Relaxed crystal structures

ZrWMo (Imma), relaxed in PBEsol:
{"group": "Imma", "cell": {"a": 5.365, "b": 5.326, "c": 7.555}, "sites": [["Zr", "4e", 0, 0.25, 0.125], ["Mo", "4b", 0, 0, 0.5], ["W", "4d", 0.25, 0.25, 0.75]]}

W3Mo3Al2 (R32), relaxed in r2SCAN:
{"group": "R32", "cell": {"a": 7.014, "c": 8.587}, "sites": [["Al", "6c", 0, 0, 0.2482], ["Mo", "9d", 0.7485, 0, 0], ["W", "9e", 0.2483, 0, 0.5]]}

TaWMoAl (Pmmm), relaxed in r2SCAN:
{"group": "Pmmm", "cell": {"a": 5.047, "b": 4.991, "c": 5.048}, "sites": [["Al", "1a", 0, 0, 0], ["Al", "1h", 0.5, 0.5, 0.5], ["Ta", "2j", 0.2492, 0, 0.5], ["Mo", "2o", 0.5, 0.2489, 0], ["W", "2r", 0, 0.5, 0.2516]]}

Zr4W3Mo3Si2 (P-6m2), relaxed in r2SCAN:
{"group": "P-6m2", "cell": {"a": 5.289, "c": 8.692}, "sites": [["Zr", "2h", "1/3", "2/3", 0.1881], ["Zr", "2i", "2/3", "1/3", 0.3139], ["Si", "2g", 0, 0, 0.2512], ["Mo", "3j", 0.8296, 0.1704, 0], ["W", "3k", 0.1699, 0.8301, 0.5]]}

Zr4W3Mo5 (P-6m2), relaxed in r2SCAN:
{"group": "P-6m2", "cell": {"a": 5.424, "c": 8.659}, "sites": [["Zr", "2h", "1/3", "2/3", 0.1913], ["Zr", "2i", "2/3", "1/3", 0.3108], ["Mo", "2g", 0, 0, 0.2481], ["Mo", "3j", 0.8305, 0.1695, 0], ["W", "3k", 0.1686, 0.8314, 0.5]]}

Zr4W5Mo3 (R-3m), relaxed in r2SCAN:
{"group": "R-3m", "cell": {"a": 5.382, "c": 26.44}, "sites": [["Zr", "6c", 0, 0, 0.063], ["Zr", "6c", 0, 0, 0.438], ["W", "6c", 0, 0, 0.2504], ["Mo", "9e", 0.5, 0, 0], ["W", "9d", 0.5, 0, 0.5]]}

Zr4W3Mo3Re2 (R-3m), relaxed in r2SCAN:
{"group": "R-3m", "cell": {"a": 5.372, "c": 26.133}, "sites": [["Zr", "6c", 0, 0, 0.0633], ["Zr", "6c", 0, 0, 0.4375], ["Re", "6c", 0, 0, 0.25], ["Mo", "9e", 0.5, 0, 0], ["W", "9d", 0.5, 0, 0.5]]}

Zr4W3Mo3Re2 (P-6m2), relaxed in r2SCAN:
{"group": "P-6m2", "cell": {"a": 5.371, "c": 8.717}, "sites": [["Zr", "2h", "1/3", "2/3", 0.193], ["Zr", "2i", "2/3", "1/3", 0.3101], ["Re", "2g", 0, 0, 0.2489], ["Mo", "3j", 0.8304, 0.1696, 0], ["W", "3k", 0.1686, 0.8314, 0.5]]}

Zr4W3Mo3Re2 (C2/m), relaxed in r2SCAN:
{"group": "C2/m", "cell": {"a": 9.3, "b": 5.369, "c": 9.254, "beta": 109.61}, "sites": [["Zr", "4i", 0.0632, 0, 0.1889], ["Zr", "4i", 0.4374, 0, 0.3119], ["Re", "4i", 0.2514, 0, 0.75], ["Mo", "4e", 0.25, 0.25, 0], ["W", "2b", 0, 0.5, 0], ["W", "4f", 0.25, 0.25, 0.5], ["Mo", "2c", 0, 0, 0.5]]}
